Relaxed structures: KTlH2Cl4

In KTlH2Cl4, every Cl atom was replaced by F, Br or I. Each began in the structure of KTlH2Cl4, and the atoms and the lattice relaxed within its symmetry.

KTlH2Cl4 (I422), relaxed in PBEsol (our DFT code):
{"group": "I422", "cell": {"a": 6.905, "c": 7.869}, "sites": [["Cl", "8j", 0.1597, 0.3403, 0.25], ["H", "4d", 0, 0.5, 0.25], ["K", "2a", 0, 0, 0], ["Tl", "2b", 0, 0, 0.5]]}

KTlH2Cl4 (I422), relaxed in LDA (VASP):
{"group": "I422", "cell": {"a": 6.757, "c": 7.559}, "sites": [["Cl", "8j", 0.1627, 0.3373, 0.25], ["H", "4d", 0, 0.5, 0.25], ["K", "2a", 0, 0, 0], ["Tl", "2b", 0, 0, 0.5]]}

KTlH2Cl4 (I422), relaxed in MS1 (VASP):
{"group": "I422", "cell": {"a": 7.066, "c": 8.075}, "sites": [["Cl", "8j", 0.156, 0.344, 0.25], ["H", "4d", 0, 0.5, 0.25], ["K", "2a", 0, 0, 0], ["Tl", "2b", 0, 0, 0.5]]}

KTlH2Cl4 (I422), relaxed in r2SCAN+SOC (our DFT code):
{"group": "I422", "cell": {"a": 6.991, "c": 7.878}, "sites": [["Cl", "8j", 0.1574, 0.3426, 0.25], ["H", "4d", 0, 0.5, 0.25], ["K", "2a", 0, 0, 0], ["Tl", "2b", 0, 0, 0.5]]}

KTlH2Cl4 (I422), relaxed in B3LYP (our DFT code):
{"group": "I422", "cell": {"a": 7.156, "c": 8.295}, "sites": [["Cl", "8j", 0.1544, 0.3456, 0.25], ["H", "4d", 0, 0.5, 0.25], ["K", "2a", 0, 0, 0], ["Tl", "2b", 0, 0, 0.5]]}

KTlH2Cl4 (I422), relaxed in HSE06 (VASP):
{"group": "I422", "cell": {"a": 7.048, "c": 8.122}, "sites": [["Cl", "8j", 0.1555, 0.3445, 0.25], ["H", "4d", 0, 0.5, 0.25], ["K", "2a", 0, 0, 0], ["Tl", "2b", 0, 0, 0.5]]}

KTlH2Cl4 (I422), relaxed in vdW-DF2 (SIESTA):
{"group": "I422", "cell": {"a": 7.159, "c": 8.133}, "sites": [["Cl", "8j", 0.158, 0.342, 0.25], ["H", "4d", 0, 0.5, 0.25], ["K", "2a", 0, 0, 0], ["Tl", "2b", 0, 0, 0.5]]}

KTlH2F4 (I422), relaxed in PBEsol (our DFT code):
{"group": "I422", "cell": {"a": 5.735, "c": 7.016}, "sites": [["F", "8j", 0.1413, 0.3587, 0.25], ["H", "4d", 0, 0.5, 0.25], ["K", "2a", 0, 0, 0], ["Tl", "2b", 0, 0, 0.5]]}

KTlH2F4 (I422), relaxed in MS1 (VASP):
{"group": "I422", "cell": {"a": 5.798, "c": 7.12}, "sites": [["F", "8j", 0.1399, 0.3601, 0.25], ["H", "4d", 0, 0.5, 0.25], ["K", "2a", 0, 0, 0], ["Tl", "2b", 0, 0, 0.5]]}

KTlH2F4 (I422), relaxed in r2SCAN+SOC (our DFT code):
{"group": "I422", "cell": {"a": 5.719, "c": 7.047}, "sites": [["F", "8j", 0.1409, 0.3591, 0.25], ["H", "4d", 0, 0.5, 0.25], ["K", "2a", 0, 0, 0], ["Tl", "2b", 0, 0, 0.5]]}

KTlH2F4 (I422), relaxed in B3LYP (our DFT code):
{"group": "I422", "cell": {"a": 5.873, "c": 7.215}, "sites": [["F", "8j", 0.1373, 0.3627, 0.25], ["H", "4d", 0, 0.5, 0.25], ["K", "2a", 0, 0, 0], ["Tl", "2b", 0, 0, 0.5]]}

KTlH2F4 (I422), relaxed in vdW-DF2 (SIESTA):
{"group": "I422", "cell": {"a": 5.85, "c": 7.241}, "sites": [["F", "8j", 0.1409, 0.3591, 0.25], ["H", "4d", 0, 0.5, 0.25], ["K", "2a", 0, 0, 0], ["Tl", "2b", 0, 0, 0.5]]}

KTlH2Br4 (I422), relaxed in PBEsol (our DFT code):
{"group": "I422", "cell": {"a": 7.296, "c": 8.081}, "sites": [["Br", "8j", 0.1653, 0.3347, 0.25], ["H", "4d", 0, 0.5, 0.25], ["K", "2a", 0, 0, 0], ["Tl", "2b", 0, 0, 0.5]]}

KTlH2Br4 (I422), relaxed in MS1 (VASP):
{"group": "I422", "cell": {"a": 7.489, "c": 8.34}, "sites": [["Br", "8j", 0.1613, 0.3387, 0.25], ["H", "4d", 0, 0.5, 0.25], ["K", "2a", 0, 0, 0], ["Tl", "2b", 0, 0, 0.5]]}

KTlH2Br4 (I422), relaxed in r2SCAN+SOC (our DFT code):
{"group": "I422", "cell": {"a": 7.412, "c": 8.102}, "sites": [["Br", "8j", 0.1625, 0.3375, 0.25], ["H", "4d", 0, 0.5, 0.25], ["K", "2a", 0, 0, 0], ["Tl", "2b", 0, 0, 0.5]]}

KTlH2Br4 (I422), relaxed in B3LYP (our DFT code):
{"group": "I422", "cell": {"a": 7.593, "c": 8.613}, "sites": [["Br", "8j", 0.1594, 0.3406, 0.25], ["H", "4d", 0, 0.5, 0.25], ["K", "2a", 0, 0, 0], ["Tl", "2b", 0, 0, 0.5]]}

KTlH2Br4 (I422), relaxed in HSE06 (VASP):
{"group": "I422", "cell": {"a": 7.457, "c": 8.386}, "sites": [["Br", "8j", 0.161, 0.339, 0.25], ["H", "4d", 0, 0.5, 0.25], ["K", "2a", 0, 0, 0], ["Tl", "2b", 0, 0, 0.5]]}

KTlH2Br4 (I422), relaxed in vdW-DF2 (SIESTA):
{"group": "I422", "cell": {"a": 7.621, "c": 8.387}, "sites": [["Br", "8j", 0.1626, 0.3374, 0.25], ["H", "4d", 0, 0.5, 0.25], ["K", "2a", 0, 0, 0], ["Tl", "2b", 0, 0, 0.5]]}

KTlH2I4 (I422), relaxed in PBEsol (our DFT code):
{"group": "I422", "cell": {"a": 7.884, "c": 8.334}, "sites": [["H", "4d", 0, 0.5, 0.25], ["I", "8j", 0.1714, 0.3286, 0.25], ["K", "2a", 0, 0, 0], ["Tl", "2b", 0, 0, 0.5]]}

KTlH2I4 (I422), relaxed in LDA (VASP):
{"group": "I422", "cell": {"a": 7.767, "c": 7.978}, "sites": [["H", "4d", 0, 0.5, 0.25], ["I", "8j", 0.1734, 0.3266, 0.25], ["K", "2a", 0, 0, 0], ["Tl", "2b", 0, 0, 0.5]]}

KTlH2I4 (I422), relaxed in MS1 (VASP):
{"group": "I422", "cell": {"a": 8.116, "c": 8.708}, "sites": [["H", "4d", 0, 0.5, 0.25], ["I", "8j", 0.1669, 0.3331, 0.25], ["K", "2a", 0, 0, 0], ["Tl", "2b", 0, 0, 0.5]]}

KTlH2I4 (I422), relaxed in r2SCAN+SOC (our DFT code):
{"group": "I422", "cell": {"a": 8.055, "c": 8.43}, "sites": [["H", "4d", 0, 0.5, 0.25], ["I", "8j", 0.1679, 0.3321, 0.25], ["K", "2a", 0, 0, 0], ["Tl", "2b", 0, 0, 0.5]]}

KTlH2I4 (I422), relaxed in B3LYP (our DFT code):
{"group": "I422", "cell": {"a": 8.255, "c": 9.061}, "sites": [["H", "4d", 0, 0.5, 0.25], ["I", "8j", 0.1646, 0.3354, 0.25], ["K", "2a", 0, 0, 0], ["Tl", "2b", 0, 0, 0.5]]}

KTlH2I4 (I422), relaxed in HSE06 (VASP):
{"group": "I422", "cell": {"a": 8.067, "c": 8.721}, "sites": [["H", "4d", 0, 0.5, 0.25], ["I", "8j", 0.1669, 0.3331, 0.25], ["K", "2a", 0, 0, 0], ["Tl", "2b", 0, 0, 0.5]]}

KTlH2I4 (I422), relaxed in vdW-DF2 (SIESTA):
{"group": "I422", "cell": {"a": 8.27, "c": 8.716}, "sites": [["H", "4d", 0, 0.5, 0.25], ["I", "8j", 0.1675, 0.3325, 0.25], ["K", "2a", 0, 0, 0], ["Tl", "2b", 0, 0, 0.5]]}

KTlH2Br4 (I422), held on the lattice of KTlH2Cl4, relaxed in r2SCAN (our DFT code):
{"group": "I422", "cell": {"a": 6.995, "c": 7.899}, "sites": [["Br", "8j", 0.17, 0.33, 0.25], ["H", "4d", 0, 0.5, 0.25], ["K", "2a", 0, 0, 0], ["Tl", "2b", 0, 0, 0.5]]}

KTlH2Br4 (I422), held on the lattice of KTlH2Cl4, relaxed in PBEsol (our DFT code):
{"group": "I422", "cell": {"a": 6.905, "c": 7.869}, "sites": [["Br", "8j", 0.1727, 0.3273, 0.25], ["H", "4d", 0, 0.5, 0.25], ["K", "2a", 0, 0, 0], ["Tl", "2b", 0, 0, 0.5]]}

KTlH2Br4 (I422), held on the lattice of KTlH2Cl4, relaxed in MS1 (VASP):
{"group": "I422", "cell": {"a": 7.066, "c": 8.075}, "sites": [["Br", "8j", 0.1691, 0.3309, 0.25], ["H", "4d", 0, 0.5, 0.25], ["K", "2a", 0, 0, 0], ["Tl", "2b", 0, 0, 0.5]]}

KTlH2Br4 (I422), held on the lattice of KTlH2Cl4, relaxed in r2SCAN+SOC (our DFT code):
{"group": "I422", "cell": {"a": 6.991, "c": 7.879}, "sites": [["Br", "8j", 0.1701, 0.3299, 0.25], ["H", "4d", 0, 0.5, 0.25], ["K", "2a", 0, 0, 0], ["Tl", "2b", 0, 0, 0.5]]}

KTlH2Br4 (I422), held on the lattice of KTlH2Cl4, relaxed in B3LYP (our DFT code):
{"group": "I422", "cell": {"a": 7.157, "c": 8.297}, "sites": [["Br", "8j", 0.1673, 0.3327, 0.25], ["H", "4d", 0, 0.5, 0.25], ["K", "2a", 0, 0, 0], ["Tl", "2b", 0, 0, 0.5]]}

KTlH2Br4 (I422), held on the lattice of KTlH2Cl4, relaxed in HSE06 (VASP):
{"group": "I422", "cell": {"a": 7.048, "c": 8.123}, "sites": [["Br", "8j", 0.1686, 0.3314, 0.25], ["H", "4d", 0, 0.5, 0.25], ["K", "2a", 0, 0, 0], ["Tl", "2b", 0, 0, 0.5]]}

KTlH2Br4 (I422), held on the lattice of KTlH2Cl4, relaxed in vdW-DF2 (SIESTA):
{"group": "I422", "cell": {"a": 7.159, "c": 8.133}, "sites": [["Br", "8j", 0.1705, 0.3295, 0.25], ["H", "4d", 0, 0.5, 0.25], ["K", "2a", 0, 0, 0], ["Tl", "2b", 0, 0, 0.5]]}
